Relaxed point defects in BeCdSi2P4 (I-4)

Each is one defect in a periodic cell, named by the atoms that it adds and removes. Nearby atoms may have rearranged, and its site needn't be the most stable one. Unless it was free, the lattice is the bulk crystal's, which may come from another functional.

Sn in place of one Be atom (Be5Cd6P24Si12Sn, charge +2), loosely relaxed in r2SCAN:
48
Lattice="2.6878 -8.0634 -5.2333 2.6878 8.0634 -5.2333 8.0634 -2.6878 5.2333" pbc="T T T"
Cd 5.306 -2.761 -7.789
P 6.898 -4.099 -6.422
P 3.904 -1.251 -6.422
P 9.29 -1.251 -6.408
P 6.862 1.255 -6.421
P 3.87 4.132 -6.415
Si 5.447 -5.314 -5.202
Be 2.699 -2.684 -5.231
Be 8.07 -2.664 -5.21
Si 5.384 0.003 -5.238
P 4.133 1.477 -4.063
P 9.475 1.47 -4.057
P 6.624 3.856 -4.062
P 6.628 -6.857 -4.044
P 4.138 -3.889 -4.045
P 9.504 -3.894 -4.048
P 6.62 -1.47 -4.042
P 11.882 -1.311 -3.87
P 4.257 6.686 -3.876
Cd 2.76 -0.081 -2.7
Si 5.429 -8.024 -2.56
Cd 8.071 -5.378 -2.62
Cd 2.759 -5.303 -2.552
Si 5.394 -2.689 -2.614
Si 10.702 -2.719 -2.556
Cd 8.06 -0.013 -2.625
Si 5.368 2.675 -2.618
P 1.39 1.56 -1.365
P 9.366 3.823 -1.371
P 9.558 -6.811 -1.192
P 6.593 -3.951 -1.205
P 4.171 -1.452 -1.194
P 9.514 -1.435 -1.181
P 6.55 1.394 -1.212
Si 8.028 -8.005 -0.037
Be 5.387 -5.369 -0.007
Si 2.733 -2.752 -0.043
Si 8.048 -2.695 -0.014
Sn 0.008 -0.001 -0.004
Be 5.361 -0.015 0.001
Be 10.744 -0.017 -0.001
Si 7.982 2.637 0.003
P 9.302 -4.169 1.175
P 6.811 -1.219 1.179
P 9.3 1.224 1.159
Cd 5.288 -2.625 2.52
Si 8.087 -5.421 2.558
Si 8.032 0.04 2.564

Sn in place of one Be atom (Be5Cd6P24Si12Sn), relaxed in r2SCAN:
48
Lattice="2.6878 -8.0634 -5.2333 2.6878 8.0634 -5.2333 8.0634 -2.6878 5.2333" pbc="T T T"
Si 8.108 -0.062 -7.854
Cd 5.256 -2.764 -7.802
P 6.921 -4.054 -6.454
P 6.87 1.208 -6.486
P 3.868 -1.22 -6.448
P 9.301 -1.234 -6.402
P 3.891 4.101 -6.406
Si 5.454 -5.297 -5.296
Si 5.391 0.011 -5.268
Be 8.086 -2.643 -5.226
Si 10.644 0.088 -5.208
Si 5.494 5.207 -5.247
Sn 2.942 -7.848 -4.955
P 6.579 -6.885 -4.096
P 4.127 -3.909 -4.079
P 6.618 -1.469 -4.06
P 4.146 1.469 -4.074
P 6.737 3.783 -4.068
P 9.462 -3.886 -4.044
P 9.429 1.527 -4.018
P 11.682 -1.233 -3.82
P 4.383 6.446 -3.849
Cd 8.049 -5.428 -2.659
Cd 2.778 -0.135 -2.729
Cd 2.725 -5.353 -2.595
Si 5.396 -2.712 -2.646
Cd 8.043 -0.009 -2.611
Si 5.394 2.686 -2.641
Si 10.746 2.674 -2.601
Cd 8.015 5.379 -2.622
Si 10.613 -2.666 -2.547
P 1.487 1.645 -1.547
P 9.526 -6.826 -1.183
P 6.594 -3.97 -1.228
P 4.183 -1.496 -1.209
P 6.555 1.434 -1.205
P 9.517 3.95 -1.229
P 9.454 -1.438 -1.117
Be 5.406 -5.416 -0.045
Be 10.735 -5.37 -0.016
Si 7.996 -2.697 0.028
Be 5.354 -0.009 -0.019
Be 10.724 -0.004 0.023
Si 8.016 2.732 -0.037
P 9.243 1.254 1.131
P 9.268 -4.193 1.181
P 6.748 -1.215 1.198
Si 8.017 0.054 2.545

Sn in place of one Be atom (Be5Cd6P24Si12Sn, charge +1, atomic moments summing to 0.4 μB), loosely relaxed in r2SCAN:
48
Lattice="2.6878 -8.0634 -5.2333 2.6878 8.0634 -5.2333 8.0634 -2.6878 5.2333" pbc="T T T"
Sn 5.435 0.041 -10.344
Cd 5.3 -2.756 -7.802
P 6.87 1.236 -6.457
P 6.907 -4.087 -6.436
P 3.893 -1.234 -6.441
P 9.301 -1.246 -6.404
P 3.882 4.122 -6.411
Si 5.387 0.01 -5.256
Si 5.445 -5.314 -5.24
Be 2.693 -2.679 -5.239
Be 8.078 -2.657 -5.22
P 6.613 -6.863 -4.057
P 4.142 -3.893 -4.059
P 9.494 -3.888 -4.052
P 6.623 -1.464 -4.055
P 4.133 1.472 -4.064
P 9.442 1.506 -4.05
P 6.68 3.811 -4.065
P 4.345 6.57 -3.872
P 11.781 -1.239 -3.847
Cd 2.758 -0.095 -2.694
Si 5.432 -8.073 -2.583
Cd 8.069 -5.389 -2.632
Cd 2.748 -5.317 -2.571
Si 5.399 -2.689 -2.629
Si 10.67 -2.684 -2.559
Cd 8.056 -0.006 -2.622
Si 5.382 2.672 -2.626
P 1.401 1.58 -1.408
P 9.411 3.857 -1.34
P 9.544 -6.811 -1.182
P 6.593 -3.953 -1.217
P 4.179 -1.471 -1.198
P 9.489 -1.434 -1.156
P 6.546 1.399 -1.203
Si 7.988 -7.98 -0.007
Be 5.395 -5.384 -0.027
Si 2.78 -2.81 -0.029
Si 8.027 -2.694 0.004
Be 5.354 -0.016 0.001
Be 10.739 -0.009 0.008
Si 7.995 2.668 -0.02
P 9.292 -4.177 1.178
P 6.789 -1.212 1.192
P 9.278 1.235 1.153
Cd 5.299 -2.646 2.549
Si 8.073 -5.415 2.58
Si 8.028 0.049 2.569

Sn in place of one Be atom (Be5Cd6P24Si12Sn, charge +2), relaxed in HSE06:
48
Lattice="2.6878 -8.0634 -5.2333 2.6878 8.0634 -5.2333 8.0634 -2.6878 5.2333" pbc="T T T"
Cd 5.305 -2.765 -7.782
P 6.902 -4.101 -6.421
P 9.286 -1.253 -6.407
P 3.901 -1.248 -6.415
P 6.862 1.255 -6.414
P 3.87 4.131 -6.414
Si 5.451 -5.312 -5.195
Be 2.699 -2.684 -5.232
Be 8.068 -2.665 -5.212
Si 5.383 0.003 -5.233
P 9.499 -3.892 -4.051
P 4.132 1.485 -4.066
P 9.47 1.472 -4.059
P 6.625 3.851 -4.061
P 6.631 -6.861 -4.046
P 4.138 -3.882 -4.046
P 6.623 -1.474 -4.046
P 11.869 -1.305 -3.861
P 4.267 6.675 -3.866
Cd 2.765 -0.08 -2.706
Si 5.429 -8.021 -2.558
Cd 8.067 -5.376 -2.62
Cd 2.759 -5.302 -2.55
Si 5.394 -2.686 -2.615
Si 10.694 -2.724 -2.553
Cd 8.06 -0.016 -2.626
Si 5.37 2.673 -2.617
P 1.402 1.57 -1.372
P 9.357 3.811 -1.383
P 9.559 -6.807 -1.192
P 6.589 -3.949 -1.203
P 4.176 -1.45 -1.193
P 9.516 -1.434 -1.175
P 6.552 1.393 -1.211
Si 8.026 -8.002 -0.041
Be 5.387 -5.367 -0.008
Si 2.739 -2.755 -0.046
Si 8.046 -2.695 -0.012
Sn 0.004 -0.002 -0.003
Be 5.363 -0.013 0
Be 10.745 -0.015 -0.004
Si 7.98 2.635 0.008
P 9.304 -4.172 1.168
P 6.808 -1.214 1.175
P 9.304 1.218 1.157
Cd 5.286 -2.625 2.517
Si 8.091 -5.425 2.553
Si 8.03 0.042 2.563

Sn in place of one Be atom (Be5Cd6P24Si12Sn, charge +1, atomic moments summing to 0.4 μB), relaxed in HSE06:
48
Lattice="2.6878 -8.0634 -5.2333 2.6878 8.0634 -5.2333 8.0634 -2.6878 5.2333" pbc="T T T"
Sn 5.427 0.036 -10.328
Cd 5.306 -2.758 -7.799
P 6.865 1.233 -6.453
P 6.907 -4.095 -6.436
P 3.895 -1.229 -6.441
P 9.294 -1.243 -6.403
P 3.883 4.123 -6.409
Si 5.448 -5.313 -5.227
Be 8.074 -2.659 -5.226
Si 5.385 0.009 -5.248
P 6.618 -6.87 -4.062
P 4.138 -3.884 -4.064
P 9.487 -3.883 -4.055
P 6.626 -1.471 -4.06
P 4.131 1.477 -4.062
P 9.432 1.516 -4.051
P 6.692 3.803 -4.063
P 11.771 -1.231 -3.853
P 4.354 6.564 -3.878
Cd 2.755 -0.09 -2.691
Si 5.43 -8.07 -2.587
Cd 8.065 -5.388 -2.636
Cd 2.747 -5.316 -2.573
Si 5.399 -2.689 -2.631
Si 10.665 -2.686 -2.561
Cd 8.056 -0.01 -2.626
Si 5.385 2.672 -2.629
P 1.392 1.58 -1.389
P 9.41 3.846 -1.337
P 9.542 -6.807 -1.183
P 6.591 -3.949 -1.215
P 4.185 -1.471 -1.199
P 9.493 -1.431 -1.153
P 6.554 1.403 -1.205
Si 7.978 -7.967 -0.01
Be 5.394 -5.383 -0.033
Be 10.757 -5.364 -0.015
Si 2.793 -2.819 -0.03
Si 8.029 -2.694 0.005
Be 5.36 -0.013 -0.007
Be 10.742 -0.008 0.006
Si 7.994 2.664 -0.005
P 9.297 -4.178 1.171
P 6.787 -1.21 1.185
P 9.284 1.225 1.157
Si 8.08 -5.417 2.575
Cd 5.302 -2.647 2.553
Si 8.021 0.045 2.57

Sn in place of one Be atom (Be5Cd6P24Si12Sn), relaxed in HSE06:
48
Lattice="2.6878 -8.0634 -5.2333 2.6878 8.0634 -5.2333 8.0634 -2.6878 5.2333" pbc="T T T"
Si 8.098 -0.061 -7.865
Cd 5.266 -2.767 -7.8
P 6.922 -4.063 -6.452
P 6.867 1.205 -6.485
P 3.872 -1.213 -6.447
P 9.289 -1.23 -6.407
P 3.889 4.1 -6.407
Si 5.453 -5.299 -5.286
Si 5.391 0.012 -5.261
Si 5.51 5.187 -5.252
Be 8.082 -2.645 -5.232
Si 10.627 0.1 -5.213
Sn 2.956 -7.838 -4.929
P 6.581 -6.89 -4.101
P 4.124 -3.901 -4.084
P 6.619 -1.477 -4.063
P 4.143 1.473 -4.071
P 6.751 3.772 -4.063
P 9.457 -3.882 -4.05
P 9.419 1.538 -4.017
P 4.395 6.428 -3.86
P 11.668 -1.219 -3.826
Cd 8.046 -5.427 -2.661
Cd 2.776 -0.129 -2.725
Cd 2.723 -5.353 -2.6
Si 5.394 -2.714 -2.646
Si 10.609 -2.667 -2.551
Cd 8.043 -0.013 -2.614
Si 5.395 2.684 -2.643
Si 10.748 2.675 -2.603
Cd 8.02 5.38 -2.62
P 1.476 1.644 -1.532
P 9.522 -6.824 -1.18
P 6.592 -3.968 -1.224
P 4.188 -1.498 -1.206
P 6.56 1.437 -1.203
P 9.523 3.948 -1.222
P 9.458 -1.437 -1.114
Be 5.404 -5.417 -0.05
Be 10.737 -5.367 -0.026
Si 7.998 -2.697 0.03
Be 5.357 -0.007 -0.023
Be 10.726 -0.002 0.023
Si 8.02 2.731 -0.029
P 9.246 1.248 1.135
P 9.272 -4.196 1.174
P 6.747 -1.211 1.192
Si 8.012 0.055 2.546
